Relaxed structures: P63/mmc Al5C3N(0001) on Cmcm Ta3N5(110)

6 cells of Al5C3N(0001) on 1 of Ta3N5(110), with [1-100] along [1-10]; the film is strained by +3.1% and −4.9% in the plane and +0.4% along its normal. The learned potential PET-MAD placed the film on the substrate, for up to three pairs of terminations. DFT then relaxed up to 6 Å on each side of the interface, with the rest of the substrate held and the rest of the film rigid, and the same atoms of each slab alone.

The interface (60 Al, 36 C, 82 N and 42 Ta atoms), relaxed in r2SCAN+rVV10:
220
Lattice="5.4743 0 0 0 10.272 0 0 0 60.48" pbc="T T F"
N 0.017 5.902 7.911
N 0.022 9.509 7.913
N 0.725 2.568 8.214
Ta 0.86 7.705 8.447
Ta 1.366 0.642 8.632
Ta 1.364 4.5 8.632
N 2.427 9.009 8.749
N 2.422 6.398 8.754
N 3.302 1.212 9.114
N 3.303 3.927 9.109
Ta 4.069 5.758 9.39
Ta 4.071 9.65 9.392
Ta 4.644 2.568 9.667
N 5.16 7.705 9.938
N 0.367 0.751 10.2
N 0.366 4.384 10.199
N 3.914 5.898 11.505
N 3.913 9.512 11.504
N 4.569 2.568 11.761
Ta 4.955 7.702 11.964
Ta 0.092 0.607 12.192
Ta 0.092 4.526 12.192
N 0.919 6.36 12.545
N 0.922 9.046 12.546
N 1.83 1.224 12.812
N 1.83 3.912 12.812
Ta 2.659 5.753 13.126
Ta 2.659 9.655 13.126
Ta 3.265 2.568 13.355
N 3.649 7.704 13.5
N 4.333 0.757 13.759
N 4.333 4.379 13.759
N 2.53 5.893 15.148
N 2.53 9.515 15.148
N 3.214 2.568 15.407
Ta 3.597 7.704 15.552
Ta 4.203 0.617 15.781
Ta 4.203 4.519 15.781
N 5.033 6.36 16.095
N 5.033 9.048 16.095
N 0.459 1.224 16.436
N 0.459 3.912 16.436
Ta 1.289 5.753 16.749
Ta 1.289 9.655 16.749
Ta 1.895 2.568 16.979
N 2.278 7.704 17.124
N 2.962 0.757 17.383
N 2.962 4.379 17.383
N 1.159 5.893 18.771
N 1.159 9.515 18.771
N 1.843 2.568 19.03
Ta 2.226 7.704 19.175
Ta 2.832 0.617 19.404
Ta 2.832 4.519 19.404
N 3.662 6.36 19.718
N 3.662 9.048 19.718
N 4.563 1.224 20.059
N 4.563 3.912 20.059
Ta 5.392 5.753 20.373
Ta 5.392 9.655 20.373
Ta 0.524 2.568 20.602
N 0.907 7.704 20.747
N 1.591 0.757 21.006
N 1.591 4.379 21.006
N 5.263 5.893 22.395
N 5.263 9.515 22.395
N 0.472 2.568 22.654
Ta 0.856 7.704 22.799
Ta 1.462 0.617 23.028
Ta 1.462 4.519 23.028
N 2.291 6.36 23.342
N 2.291 9.048 23.342
N 3.192 1.224 23.682
N 3.192 3.912 23.682
Ta 4.021 5.753 23.996
Ta 4.021 9.655 23.996
Ta 4.627 2.568 24.226
N 5.011 7.704 24.371
N 0.221 0.757 24.629
N 0.221 4.379 24.629
N 3.892 5.893 26.018
N 3.892 9.515 26.018
N 4.576 2.568 26.277
Ta 4.959 7.704 26.422
Ta 0.091 0.617 26.651
Ta 0.091 4.519 26.651
N 0.925 6.361 26.946
N 0.925 9.047 26.946
N 1.821 1.218 27.301
N 1.821 3.918 27.301
Ta 2.648 5.755 27.609
Ta 2.648 9.653 27.61
Ta 3.246 2.568 27.851
N 3.673 7.704 28.024
N 4.322 0.74 28.258
N 4.322 4.396 28.258
N 2.445 5.905 29.62
N 2.446 9.503 29.62
N 3.153 2.568 29.862
Ta 3.61 7.704 30.079
Ta 4.169 0.628 30.282
Ta 4.169 4.509 30.282
N 4.961 6.342 30.772
N 4.962 9.066 30.77
N 0.363 1.237 31
N 0.364 3.898 30.997
Ta 1.364 5.778 31.254
Ta 1.364 9.63 31.254
Ta 1.83 2.568 31.451
N 2.188 7.704 31.531
N 2.82 0.763 31.759
N 2.82 4.373 31.759
Al 2.401 7.704 33.435
Al 2.549 0.805 33.615
Al 2.549 4.331 33.615
C 1.6 2.568 33.748
Al 5.118 2.568 33.699
Al 5.03 6.004 33.728
Al 5.03 9.404 33.729
C 1.484 5.981 33.789
C 1.484 9.427 33.788
C 4.22 7.704 34.036
C 4.363 0.87 34.148
C 4.363 4.266 34.148
Al 1.513 2.568 35.803
Al 1.466 6.003 35.799
Al 1.466 9.405 35.798
Al 4.198 7.704 35.925
Al 4.257 0.862 36.002
Al 4.257 4.274 36.002
C 2.406 0.859 36.863
C 5.201 2.568 36.935
C 2.406 4.277 36.863
C 5.173 6.005 36.914
C 2.39 7.704 36.859
C 5.173 9.403 36.914
Al 0.651 0.862 37.902
Al 3.344 2.568 37.892
Al 0.651 4.275 37.902
Al 3.338 6.005 37.883
Al 0.617 7.704 37.892
Al 3.338 9.404 37.883
C 0.594 0.856 39.809
C 3.331 2.568 39.809
C 0.594 4.28 39.809
C 3.331 5.992 39.809
C 0.594 7.704 39.809
C 3.331 9.416 39.809
Al 2.488 0.856 40.104
Al 5.225 2.568 40.104
Al 2.488 4.28 40.104
Al 5.225 5.992 40.104
Al 2.488 7.704 40.104
Al 5.225 9.416 40.104
Al 0.602 0.857 42.102
N 2.491 0.857 42.103
Al 3.339 2.569 42.102
N 5.228 2.569 42.103
Al 0.602 4.281 42.102
N 2.491 4.281 42.103
Al 3.339 5.993 42.102
N 5.228 5.993 42.103
Al 0.602 7.705 42.102
N 2.491 7.705 42.103
Al 3.339 9.417 42.102
N 5.228 9.417 42.103
Al 2.49 0.855 44.101
Al 5.227 2.567 44.101
Al 2.49 4.279 44.101
Al 5.227 5.991 44.101
Al 2.49 7.703 44.101
Al 5.227 9.415 44.101
C 0.596 0.855 44.398
C 3.333 2.567 44.398
C 0.596 4.279 44.398
C 3.333 5.991 44.398
C 0.596 7.703 44.398
C 3.333 9.415 44.398
Al 0.629 0.855 46.316
Al 3.366 2.567 46.316
Al 0.629 4.279 46.316
Al 3.366 5.991 46.316
Al 0.629 7.703 46.316
Al 3.366 9.415 46.316
C 2.434 0.854 47.313
C 5.171 2.566 47.313
C 2.434 4.278 47.313
C 5.171 5.99 47.313
C 2.434 7.702 47.313
C 5.171 9.414 47.313
Al 4.234 0.853 48.309
Al 1.497 2.565 48.309
Al 4.234 4.277 48.309
Al 1.497 5.989 48.309
Al 4.234 7.701 48.309
Al 1.497 9.413 48.309
C 4.255 0.851 50.218
C 1.518 2.563 50.218
C 4.255 4.275 50.218
C 1.518 5.987 50.218
C 4.255 7.699 50.218
C 1.518 9.411 50.218
Al 2.36 0.851 50.544
Al 5.097 2.563 50.544
Al 2.36 4.275 50.544
Al 5.097 5.987 50.544
Al 2.36 7.699 50.544
Al 5.097 9.411 50.544
Al 4.244 0.853 52.44
Al 1.506 2.565 52.44
Al 4.244 4.277 52.44
Al 1.506 5.989 52.44
Al 4.244 7.701 52.44
Al 1.506 9.413 52.44
N 2.362 0.853 52.579
N 5.099 2.565 52.579
N 2.362 4.277 52.579
N 5.099 5.989 52.579
N 2.362 7.701 52.579
N 5.099 9.413 52.579

The strained slab of P63/mmc Al5C3N(0001) alone (60 Al, 36 C and 12 N atoms), relaxed in r2SCAN+rVV10:
108
Lattice="5.4743 0 0 0 10.272 0 0 0 32" pbc="T T F"
Al 2.404 0.859 6.577
Al 5.142 2.571 6.577
Al 2.404 4.283 6.577
Al 5.141 5.995 6.577
Al 2.405 7.707 6.577
Al 5.141 9.419 6.577
C 4.293 0.859 6.814
C 1.556 2.571 6.814
C 4.293 4.283 6.814
C 1.556 5.995 6.814
C 4.293 7.707 6.814
C 1.555 9.418 6.814
Al 4.253 0.859 8.749
Al 1.516 2.571 8.749
Al 4.253 4.283 8.75
Al 1.516 5.995 8.749
Al 4.253 7.707 8.749
Al 1.516 9.419 8.749
C 2.452 0.859 9.755
C 5.189 2.571 9.755
C 2.451 4.283 9.755
C 5.189 5.995 9.755
C 2.452 7.707 9.755
C 5.189 9.419 9.755
Al 0.651 0.859 10.754
Al 3.388 2.572 10.754
Al 0.651 4.283 10.754
Al 3.388 5.995 10.754
Al 0.651 7.707 10.754
Al 3.388 9.419 10.754
C 0.625 0.86 12.67
C 3.362 2.572 12.67
C 0.625 4.284 12.67
C 3.362 5.996 12.67
C 0.625 7.708 12.67
C 3.362 9.42 12.67
Al 2.518 0.86 12.966
Al 5.256 2.572 12.966
Al 2.518 4.284 12.966
Al 5.256 5.996 12.966
Al 2.518 7.708 12.966
Al 5.256 9.42 12.966
Al 0.632 0.861 14.964
N 2.522 0.861 14.965
Al 3.369 2.573 14.964
N 5.259 2.573 14.965
Al 0.632 4.285 14.964
N 2.522 4.285 14.965
Al 3.369 5.997 14.964
N 5.259 5.997 14.965
Al 0.632 7.709 14.964
N 2.522 7.709 14.965
Al 3.369 9.421 14.964
N 5.259 9.421 14.965
Al 2.52 0.859 16.962
Al 5.258 2.571 16.962
Al 2.52 4.283 16.962
Al 5.258 5.995 16.962
Al 2.52 7.707 16.962
Al 5.258 9.419 16.962
C 0.627 0.859 17.259
C 3.364 2.571 17.259
C 0.627 4.283 17.259
C 3.364 5.995 17.259
C 0.627 7.707 17.259
C 3.364 9.419 17.259
Al 0.66 0.859 19.177
Al 3.397 2.571 19.177
Al 0.66 4.283 19.177
Al 3.397 5.995 19.177
Al 0.66 7.707 19.177
Al 3.397 9.419 19.177
C 2.464 0.858 20.175
C 5.202 2.57 20.175
C 2.464 4.282 20.175
C 5.202 5.994 20.175
C 2.464 7.706 20.175
C 5.202 9.418 20.175
Al 4.265 0.857 21.171
Al 1.527 2.569 21.171
Al 4.265 4.281 21.171
Al 1.527 5.993 21.171
Al 4.265 7.705 21.171
Al 1.527 9.417 21.171
C 4.286 0.855 23.079
C 1.549 2.567 23.079
C 4.286 4.279 23.079
C 1.549 5.991 23.079
C 4.286 7.703 23.079
C 1.549 9.415 23.079
Al 2.39 0.855 23.405
Al 5.127 2.567 23.405
Al 2.39 4.279 23.405
Al 5.127 5.991 23.405
Al 2.39 7.703 23.405
Al 5.127 9.415 23.405
Al 4.274 0.857 25.302
Al 1.537 2.569 25.302
Al 4.274 4.281 25.302
Al 1.537 5.993 25.302
Al 4.274 7.705 25.302
Al 1.537 9.417 25.302
N 2.393 0.857 25.44
N 5.13 2.569 25.44
N 2.393 4.281 25.44
N 5.13 5.993 25.44
N 2.393 7.705 25.44
N 5.13 9.417 25.44

The interface (60 Al, 36 C, 82 N and 42 Ta atoms), relaxed in r2SCAN+rVV10:
220
Lattice="5.4743 0 0 0 10.272 0 0 0 60.48" pbc="T T F"
N 0.017 5.902 7.865
N 0.022 9.509 7.867
N 0.725 2.568 8.169
Ta 0.86 7.705 8.401
Ta 1.366 0.642 8.586
Ta 1.364 4.5 8.586
N 2.422 6.398 8.708
N 2.427 9.009 8.704
N 3.302 1.212 9.068
N 3.303 3.927 9.063
Ta 4.069 5.758 9.344
Ta 4.071 9.65 9.346
Ta 4.644 2.568 9.621
N 5.16 7.705 9.892
N 0.367 0.751 10.154
N 0.366 4.384 10.153
N 3.914 5.898 11.459
N 3.913 9.512 11.459
N 4.569 2.568 11.715
Ta 4.955 7.702 11.918
Ta 0.092 0.607 12.146
Ta 0.092 4.526 12.146
N 0.919 6.36 12.499
N 0.922 9.046 12.5
N 1.83 1.224 12.766
N 1.83 3.912 12.766
Ta 2.659 5.753 13.08
Ta 2.659 9.655 13.08
Ta 3.265 2.568 13.309
N 3.649 7.704 13.455
N 4.333 0.757 13.713
N 4.333 4.379 13.713
N 2.53 5.893 15.102
N 2.53 9.515 15.102
N 3.214 2.568 15.361
Ta 3.597 7.704 15.506
Ta 4.203 0.617 15.735
Ta 4.203 4.519 15.735
N 5.033 6.36 16.049
N 5.033 9.048 16.049
N 0.459 1.224 16.39
N 0.459 3.912 16.39
Ta 1.289 5.753 16.704
Ta 1.289 9.655 16.704
Ta 1.895 2.568 16.933
N 2.278 7.704 17.078
N 2.962 0.757 17.337
N 2.962 4.379 17.337
N 1.159 5.893 18.726
N 1.159 9.515 18.726
N 1.843 2.568 18.984
Ta 2.226 7.704 19.129
Ta 2.832 0.617 19.359
Ta 2.832 4.519 19.359
N 3.662 6.36 19.672
N 3.662 9.048 19.672
N 4.563 1.224 20.013
N 4.563 3.912 20.013
Ta 5.392 5.753 20.327
Ta 5.392 9.655 20.327
Ta 0.524 2.568 20.556
N 0.907 7.704 20.701
N 1.591 0.757 20.96
N 1.591 4.379 20.96
N 5.263 5.893 22.349
N 5.263 9.515 22.349
N 0.472 2.568 22.608
Ta 0.856 7.704 22.753
Ta 1.462 0.617 22.982
Ta 1.462 4.519 22.982
N 2.291 6.36 23.296
N 2.291 9.048 23.296
N 3.192 1.224 23.637
N 3.192 3.912 23.637
Ta 4.021 5.753 23.95
Ta 4.021 9.655 23.95
Ta 4.627 2.568 24.18
N 5.011 7.704 24.325
N 0.221 0.757 24.584
N 0.221 4.379 24.584
N 3.892 5.893 25.972
N 3.892 9.515 25.972
N 4.576 2.568 26.231
Ta 4.959 7.704 26.376
Ta 0.091 0.617 26.605
Ta 0.091 4.519 26.605
N 0.922 6.36 26.902
N 0.922 9.048 26.902
N 1.821 1.22 27.242
N 1.821 3.916 27.242
Ta 2.65 5.754 27.559
Ta 2.65 9.654 27.559
Ta 3.249 2.568 27.789
N 3.656 7.704 27.97
N 4.314 0.742 28.214
N 4.314 4.394 28.214
N 2.438 5.9 29.573
N 2.438 9.508 29.573
N 3.139 2.568 29.801
Ta 3.616 7.704 30.032
Ta 4.167 0.613 30.249
Ta 4.167 4.523 30.249
N 4.971 6.343 30.663
N 4.971 9.065 30.663
N 0.375 1.237 30.897
N 0.376 3.899 30.896
Ta 1.36 5.764 31.184
Ta 1.36 9.644 31.184
Ta 1.845 2.568 31.325
N 2.201 7.704 31.495
N 2.804 0.777 31.741
N 2.804 4.359 31.741
Al 2.477 7.703 33.382
N 1.655 2.569 33.573
N 1.546 5.986 33.559
N 1.547 9.421 33.558
Al 2.594 0.822 33.654
Al 2.595 4.315 33.654
N 4.317 7.705 33.779
N 4.453 0.86 33.874
N 4.454 4.275 33.874
Al 5.243 2.567 33.962
Al 5.171 6.01 33.976
Al 5.171 9.399 33.976
Al 4.375 0.855 35.806
Al 1.686 2.568 35.774
Al 4.375 4.281 35.806
Al 1.649 6.016 35.751
Al 4.285 7.704 35.769
Al 1.649 9.392 35.751
C 2.473 0.84 36.078
C 5.256 2.568 36.099
C 2.472 4.295 36.078
C 5.218 6.016 36.08
C 2.435 7.704 36.15
C 5.218 9.392 36.08
Al 2.499 0.843 38.004
Al 5.258 2.568 38.012
Al 2.499 4.293 38.004
Al 5.252 6.013 37.998
Al 2.493 7.704 38.037
Al 5.252 9.395 37.998
C 4.305 0.856 39.011
C 1.568 2.568 39.011
C 4.305 4.28 39.011
C 1.568 5.992 39.011
C 4.305 7.704 39.011
C 1.568 9.416 39.011
Al 0.636 0.855 40.007
Al 3.373 2.567 40.007
Al 0.636 4.279 40.007
Al 3.373 5.991 40.007
Al 0.636 7.703 40.007
Al 3.373 9.415 40.007
C 0.671 0.857 41.925
C 3.408 2.569 41.925
C 0.671 4.281 41.925
C 3.408 5.993 41.925
C 0.671 7.705 41.925
C 3.408 9.417 41.925
Al 4.251 0.857 42.222
Al 1.514 2.569 42.222
Al 4.251 4.281 42.222
Al 1.514 5.993 42.222
Al 4.251 7.705 42.222
Al 1.514 9.417 42.222
Al 0.664 0.856 44.22
N 4.249 0.856 44.22
N 1.512 2.568 44.22
Al 3.401 2.568 44.22
Al 0.664 4.28 44.22
N 4.249 4.28 44.22
N 1.512 5.992 44.22
Al 3.401 5.992 44.22
Al 0.664 7.704 44.22
N 4.249 7.704 44.22
N 1.512 9.416 44.22
Al 3.401 9.416 44.22
Al 4.25 0.858 46.22
Al 1.512 2.57 46.22
Al 4.25 4.282 46.22
Al 1.512 5.994 46.22
Al 4.25 7.706 46.22
Al 1.512 9.418 46.22
C 0.67 0.858 46.516
C 3.407 2.57 46.516
C 0.67 4.282 46.516
C 3.407 5.994 46.516
C 0.67 7.706 46.516
C 3.407 9.418 46.516
Al 0.648 0.854 48.43
Al 3.385 2.566 48.43
Al 0.648 4.278 48.43
Al 3.385 5.99 48.43
Al 0.648 7.702 48.43
Al 3.385 9.414 48.43
C 4.319 0.856 49.417
C 1.582 2.568 49.417
C 4.319 4.28 49.417
C 1.582 5.992 49.417
C 4.319 7.704 49.417
C 1.582 9.416 49.417
Al 2.518 0.856 50.431
Al 5.255 2.567 50.431
Al 2.518 4.279 50.431
Al 5.255 5.992 50.431
Al 2.518 7.704 50.431
Al 5.255 9.415 50.431
C 2.488 0.855 52.372
C 5.225 2.567 52.372
C 2.488 4.279 52.372
C 5.225 5.991 52.372
C 2.488 7.703 52.372
C 5.225 9.415 52.372
Al 4.377 0.855 52.627
Al 1.64 2.567 52.627
Al 4.377 4.279 52.627
Al 1.64 5.991 52.627
Al 4.377 7.703 52.627
Al 1.64 9.415 52.627

The strained slab of P63/mmc Al5C3N(0001) alone (60 Al, 36 C and 12 N atoms), relaxed in r2SCAN+rVV10:
108
Lattice="5.4743 0 0 0 10.272 0 0 0 32" pbc="T T F"
N 4.347 0.857 6.561
N 1.61 2.569 6.561
N 4.347 4.281 6.561
N 1.61 5.993 6.561
N 4.347 7.705 6.561
N 1.61 9.417 6.561
Al 2.464 0.857 6.698
Al 5.201 2.569 6.698
Al 2.463 4.281 6.698
Al 5.201 5.993 6.698
Al 2.464 7.705 6.698
Al 5.201 9.417 6.698
Al 4.342 0.857 8.592
Al 1.605 2.569 8.591
Al 4.342 4.281 8.591
Al 1.605 5.993 8.591
Al 4.342 7.705 8.592
Al 1.605 9.417 8.592
C 2.446 0.857 8.909
C 5.183 2.569 8.909
C 2.446 4.281 8.909
C 5.183 5.993 8.909
C 2.446 7.705 8.909
C 5.183 9.417 8.909
Al 2.474 0.858 10.822
Al 5.211 2.57 10.822
Al 2.474 4.282 10.822
Al 5.211 5.994 10.822
Al 2.474 7.706 10.822
Al 5.211 9.418 10.822
C 4.273 0.859 11.824
C 1.536 2.571 11.824
C 4.273 4.283 11.824
C 1.536 5.995 11.824
C 4.273 7.707 11.824
C 1.536 9.419 11.824
Al 0.603 0.858 12.821
Al 3.34 2.57 12.821
Al 0.603 4.282 12.821
Al 3.34 5.994 12.821
Al 0.603 7.706 12.821
Al 3.34 9.418 12.821
C 0.638 0.86 14.739
C 3.376 2.572 14.739
C 0.638 4.284 14.739
C 3.376 5.996 14.739
C 0.638 7.708 14.739
C 3.376 9.42 14.739
Al 4.218 0.86 15.035
Al 1.481 2.572 15.035
Al 4.218 4.284 15.035
Al 1.481 5.996 15.035
Al 4.218 7.708 15.035
Al 1.481 9.42 15.035
Al 0.631 0.859 17.033
N 4.217 0.859 17.034
N 1.48 2.571 17.034
Al 3.369 2.571 17.033
Al 0.631 4.283 17.033
N 4.217 4.283 17.034
N 1.48 5.995 17.034
Al 3.369 5.995 17.033
Al 0.631 7.707 17.033
N 4.217 7.707 17.034
N 1.48 9.419 17.034
Al 3.369 9.419 17.033
Al 4.217 0.86 19.033
Al 1.48 2.572 19.033
Al 4.217 4.284 19.033
Al 1.48 5.996 19.033
Al 4.217 7.708 19.033
Al 1.48 9.42 19.033
C 0.637 0.86 19.33
C 3.375 2.572 19.33
C 0.637 4.284 19.33
C 3.375 5.996 19.33
C 0.637 7.708 19.33
C 3.375 9.42 19.33
Al 0.616 0.857 21.244
Al 3.353 2.569 21.244
Al 0.616 4.281 21.244
Al 3.353 5.993 21.244
Al 0.616 7.705 21.244
Al 3.353 9.417 21.244
C 4.287 0.859 22.231
C 1.549 2.571 22.231
C 4.287 4.283 22.231
C 1.549 5.995 22.231
C 4.287 7.707 22.231
C 1.549 9.419 22.231
Al 2.485 0.858 23.244
Al 5.223 2.57 23.244
Al 2.485 4.282 23.244
Al 5.223 5.994 23.244
Al 2.485 7.706 23.244
Al 5.223 9.418 23.244
C 2.455 0.857 25.185
C 5.193 2.569 25.185
C 2.455 4.281 25.185
C 5.193 5.993 25.185
C 2.455 7.705 25.185
C 5.193 9.417 25.185
Al 4.345 0.858 25.44
Al 1.608 2.57 25.44
Al 4.345 4.282 25.44
Al 1.608 5.994 25.44
Al 4.345 7.706 25.44
Al 1.608 9.418 25.44
